Relaxed surfaces of Cu3Ga5Sb2S6 (I-43m)

Miller indices refer to the conventional cell with roughly a = 11.1 Å. A slab's termination, or an adsorbate's site, needn't be the most stable one. Unless it was free, the lattice is the bulk crystal's, which may come from another functional.

A (110) slab (12 Cu, 20 Ga, 24 S and 8 Sb atoms), relaxed in r2SCAN:
64
Lattice="9.5597 0 0 -3.1866 9.013 0 0 0 29.9843" pbc="T T F"
S 2.526 6.785 7.115
S 5.676 4.664 7.199
Ga 4.651 6.477 7.822
Cu 2.318 8.665 8.058
Sb 2.1 3.021 8.413
Ga 4.62 3.477 8.863
Ga 1.517 5.511 8.938
S -0.777 5.657 9.095
S 5.69 8.036 9.201
S 5.596 1.351 9.307
Cu 7.759 0.913 9.726
Cu -1.674 7.587 9.73
Ga 1.535 2.231 10.832
Ga -1.299 4.553 11.049
Sb 2.314 6.9 11.038
Sb 5.679 4.508 11.051
S 2.316 0.061 11.172
Ga 4.631 0.309 11.202
S -0.763 2.263 11.172
Ga 4.896 6.961 11.193
Cu 7.961 1.167 13.066
Sb 2.311 3.323 13.084
S -0.857 5.7 13.079
Cu -1.617 7.912 13.061
S 5.603 7.988 13.098
S 5.619 1.14 13.154
Ga 4.889 3.324 13.208
Ga 1.439 5.749 13.191
Ga 4.639 6.624 14.796
S -0.763 8.999 14.949
Cu 4.762 0.035 15.027
S 8.678 2.318 14.963
S 5.61 4.492 15.035
Cu 7.948 4.542 14.957
S 2.305 6.824 15.021
Ga 1.452 2.118 15.188
Ga 7.813 1.243 16.793
S -0.755 5.646 16.83
Ga -1.485 7.83 16.776
S 5.517 1.193 16.905
Cu 4.756 3.405 16.923
S 2.416 3.481 16.886
Cu 1.588 5.673 16.919
Sb 5.498 7.829 16.9
Ga 1.709 2.455 18.791
S 5.502 4.568 18.813
Ga 7.817 4.816 18.782
S 2.424 6.769 18.813
Sb 2.493 0.002 18.934
Ga 5.074 0.046 18.935
Sb 8.687 2.393 18.946
Ga 4.722 6.737 19.152
Cu 4.699 3.081 20.255
Cu 1.386 5.419 20.258
S -0.778 5.857 20.678
S 2.503 3.53 20.783
S 5.596 1.151 20.89
Ga 7.89 1.004 21.047
Ga -1.754 7.983 21.121
Sb 5.286 7.528 21.572
Cu -0.869 4.158 21.926
Ga 1.464 1.971 22.162
S 2.489 0.158 22.785
S -0.66 2.278 22.87

A (211) slab (18 Cu, 30 Ga, 36 S and 12 Sb atoms), relaxed in r2SCAN with the first 32 atoms held:
96
Lattice="9.5597 0 0 0 15.6109 0 0 0 26.7888" pbc="T T F"
S 8.708 7.805 11.646
Ga 1.93 0 11.7
Sb 8.935 0 11.7
Cu 1.593 3.903 11.7
S 8.807 3.949 11.657
Cu 1.593 11.708 11.7
S 8.807 11.661 11.657
Ga 1.481 7.805 12.018
S 2.434 5.793 12.808
Cu 4.78 5.854 12.827
S 2.434 9.818 12.808
Cu 4.78 9.757 12.827
S 2.358 2.012 12.862
Ga 4.642 2.12 12.924
Ga 4.642 13.491 12.924
S 2.358 13.599 12.862
Ga 7.854 3.628 13.795
Ga 7.829 7.805 13.759
Ga 7.854 11.983 13.795
S 5.544 7.805 13.883
S 5.521 3.949 13.981
S 5.521 11.661 13.981
Sb 5.519 0 14.115
Ga 8.104 0 14.148
Ga 1.731 5.685 14.983
Sb 8.706 5.714 14.999
Ga 1.731 9.925 14.983
Sb 8.706 9.897 14.999
S 8.807 1.937 15.142
Cu 1.593 1.951 15.08
Cu 1.593 13.66 15.08
S 8.807 13.674 15.142
Ga 7.685 0 6.518
S 5.303 0 6.922
Sb 5.61 7.805 7.009
S 5.518 4.911 7.2
S 5.518 10.7 7.2
Cu 7.426 3.932 7.775
Cu 7.426 11.679 7.775
Ga 7.996 7.805 7.932
S 8.696 2.145 8.228
S 8.696 13.466 8.228
S 8.776 5.728 8.372
S 8.776 9.883 8.372
Cu 1.272 1.946 8.896
Cu 1.272 13.665 8.896
Ga 4.675 0 8.987
Ga 1.332 5.67 9.029
Ga 1.332 9.941 9.029
Ga 4.859 4.292 9.247
Ga 4.859 11.319 9.247
S 2.316 0 9.403
S 2.418 3.822 9.466
S 2.418 11.789 9.466
Sb 2.553 7.805 9.622
Ga 5.202 7.805 9.603
Sb 5.468 2.071 10.431
Ga 8.068 2.101 10.399
Sb 5.468 13.54 10.431
Ga 8.068 13.51 10.399
Cu 8.004 5.84 10.614
Cu 8.004 9.771 10.614
S 5.689 5.908 10.745
S 5.689 9.703 10.745
Ga 5.05 7.805 16.132
S 2.335 0 16.22
S 2.367 3.817 16.206
Cu 4.712 3.818 16.239
S 2.367 11.794 16.206
Cu 4.712 11.793 16.239
Sb 2.483 7.805 16.27
Ga 4.61 0 16.491
S 5.721 5.794 17.125
S 5.721 9.817 17.125
S 5.748 1.912 17.277
S 5.748 13.699 17.277
Cu 8.184 1.911 17.36
Cu 8.184 13.7 17.36
Ga 8.057 5.855 17.55
Ga 8.057 9.756 17.55
Ga 1.505 0 18.402
S 8.825 0 18.374
S 8.614 3.854 18.48
Ga 1.306 3.979 18.467
Cu 4.127 5.504 18.521
Cu 4.127 10.107 18.521
Ga 1.306 11.632 18.467
S 8.614 11.757 18.48
Ga 4.203 2.852 18.574
Ga 4.203 12.758 18.574
Ga 1.473 7.805 18.711
Sb 8.477 7.805 19.221
S 2.287 5.795 19.601
S 2.287 9.816 19.601
Sb 2.25 2.061 19.988
Sb 2.25 13.55 19.988
